Relaxed surfaces of ZrMnAl (Cmcm)

Miller indices refer to the conventional cell with roughly a = 5.3 Å, b = 9.2 Å, c = 8.6 Å. A slab's termination, or an adsorbate's site, needn't be the most stable one. Unless it was free, the lattice is the bulk crystal's, which may come from another functional.

A (110) slab (12 Al, 12 Mn and 12 Zr atoms, net moment 7.3 μB), relaxed in r2SCAN:
36
Lattice="5.3265 0 0 0 8.4271 0 0 0 27.4477" pbc="T T F"
Al 0.048 6.32 7.49
Zr 2.688 4.778 7.736
Zr 2.688 7.863 7.736
Al 3.906 2.107 8.306
Mn 1.372 2.107 8.427
Mn 5.322 0.012 9.072
Mn 5.322 4.201 9.072
Mn 3.998 6.32 9.818
Al 1.366 6.32 9.88
Zr 2.671 0.527 10.609
Zr 2.671 3.686 10.609
Al 5.268 2.107 10.696
Al 2.722 6.32 12.121
Zr 0.012 4.779 12.188
Zr 0.012 7.861 12.188
Al 1.282 2.107 12.954
Mn 3.989 2.107 12.973
Mn 2.687 0 13.724
Mn 2.687 4.214 13.724
Mn 1.385 6.32 14.475
Al 4.092 6.32 14.494
Zr 0.036 0.566 15.259
Al 2.652 2.107 15.327
Zr 0.036 3.648 15.259
Zr 2.703 4.741 16.838
Al 0.107 6.32 16.751
Zr 2.703 7.9 16.838
Mn 1.376 2.107 17.629
Al 4.009 2.107 17.567
Mn 0.053 4.226 18.376
Mn 0.053 8.415 18.376
Mn 4.003 6.32 19.02
Al 1.468 6.32 19.142
Zr 2.686 0.564 19.712
Zr 2.686 3.649 19.712
Al 0 2.107 19.958

A (001) slab (8 Al, 8 Mn and 8 Zr atoms, net moment 0.2 μB), relaxed in r2SCAN with the first 8 atoms held:
24
Lattice="5.3265 0 0 -2.6394 4.6266 0 0 0 30.3132" pbc="T T F"
Mn 0 0 12.279
Zr 2.669 1.543 12.845
Al -0.034 1.597 14.386
Mn -1.337 3.87 14.386
Al 1.283 3.864 14.386
Zr 2.669 1.543 15.927
Mn 0 0 16.493
Zr 0.018 3.083 17.059
Zr 2.588 1.59 7.624
Mn 5.283 0.025 7.966
Zr -0.023 3.107 8.624
Al 1.384 0.776 10.176
Mn 4.001 0.77 10.173
Al 2.699 3.04 10.176
Zr 0.013 3.086 11.706
Al 1.408 0.764 18.602
Mn 4.022 0.758 18.587
Al 2.721 3.025 18.602
Zr 0.001 3.093 20.164
Mn 5.281 0.027 20.691
Zr 2.611 1.577 21.302
Al -0.096 1.599 22.735
Al 1.251 3.918 22.735
Mn -1.383 3.897 22.8

A (010) slab (12 Al, 12 Mn and 12 Zr atoms, net moment 5.3 μB), relaxed in r2SCAN:
36
Lattice="5.3503 0 0 0 8.4271 0 0 0 27.2776" pbc="T T F"
Mn 2.675 2.107 7.478
Zr 0 0.585 7.704
Zr 0 3.629 7.704
Al 1.3 6.32 8.248
Al 4.05 6.32 8.248
Mn 2.675 4.231 8.977
Mn 2.675 8.409 8.977
Al 1.312 2.107 9.87
Al 4.039 2.107 9.87
Mn 2.675 6.32 10.533
Zr 0 4.749 10.578
Zr 0 7.892 10.578
Zr 2.675 0.566 12.106
Mn 0 2.107 12.143
Zr 2.675 3.648 12.106
Al 1.365 6.32 12.799
Al 3.985 6.32 12.799
Mn 0 0 13.639
Mn 0 4.214 13.639
Al 1.365 2.107 14.478
Al 3.985 2.107 14.478
Mn 0 6.32 15.135
Zr 2.675 4.78 15.171
Zr 2.675 7.861 15.171
Zr 0 0.535 16.7
Mn 2.675 2.107 16.745
Zr 0 3.678 16.7
Al 1.312 6.32 17.408
Al 4.039 6.32 17.408
Mn 2.675 0.018 18.301
Mn 2.675 4.196 18.301
Al 1.3 2.107 19.03
Al 4.05 2.107 19.03
Zr 0 4.798 19.573
Zr 0 7.842 19.573
Mn 2.675 6.32 19.8

A (101) slab (20 Al, 20 Mn and 20 Zr atoms, net moment 14.4 μB), relaxed in r2SCAN:
60
Lattice="9.2119 0 0 0 9.9821 0 0 0 26.2921" pbc="T T F"
Mn 7.678 8.171 7.647
Zr 1.518 4.443 8.492
Zr 3.067 9.483 8.499
Al 3.796 2.43 8.61
Al 8.339 2.541 8.606
Mn 4.645 4.915 8.616
Al 0.836 7.445 8.591
Al 5.374 7.535 8.611
Mn 0.012 9.977 8.607
Zr 6.123 0.448 8.995
Zr 7.728 5.449 9.018
Mn 1.518 1.757 9.737
Mn 3.083 6.704 9.717
Zr 6.133 3.072 10.614
Zr 7.653 8.073 10.596
Al 3.788 1.092 10.864
Al 8.376 1.051 10.905
Mn 9.194 3.555 10.893
Al 5.438 6.042 10.915
Al 0.814 6.085 10.855
Mn 4.61 8.548 10.895
Zr 3.032 4.02 11.149
Zr 1.547 9.014 11.131
Mn 6.108 0.339 12.016
Mn 7.703 5.329 12.012
Zr 1.531 1.655 12.847
Zr 3.068 6.636 12.834
Mn 4.606 2.123 13.146
Al 5.441 4.63 13.122
Mn 0 7.114 13.146
Al 8.388 9.628 13.119
Al 0.824 4.601 13.173
Al 3.771 9.599 13.17
Zr 7.681 2.592 13.445
Zr 6.144 7.592 13.458
Mn 3.104 3.907 14.276
Mn 1.509 8.9 14.28
Zr 6.18 0.227 15.143
Zr 7.665 5.214 15.161
Mn 0.018 0.691 15.399
Al 0.836 3.196 15.387
Al 5.423 3.154 15.428
Mn 4.602 5.681 15.397
Al 8.398 8.144 15.437
Al 3.774 8.186 15.377
Zr 3.079 1.175 15.678
Zr 1.559 6.156 15.696
Mn 7.694 2.49 16.555
Mn 6.129 7.524 16.575
Zr 3.088 3.799 17.297
Zr 1.484 8.779 17.274
Al 0.873 1.706 17.686
Al 5.416 1.816 17.682
Mn 9.2 4.252 17.686
Al 3.838 6.694 17.681
Al 8.376 6.784 17.701
Mn 4.567 9.314 17.676
Zr 6.145 4.745 17.794
Zr 7.694 9.786 17.8
Mn 1.534 6.057 18.645
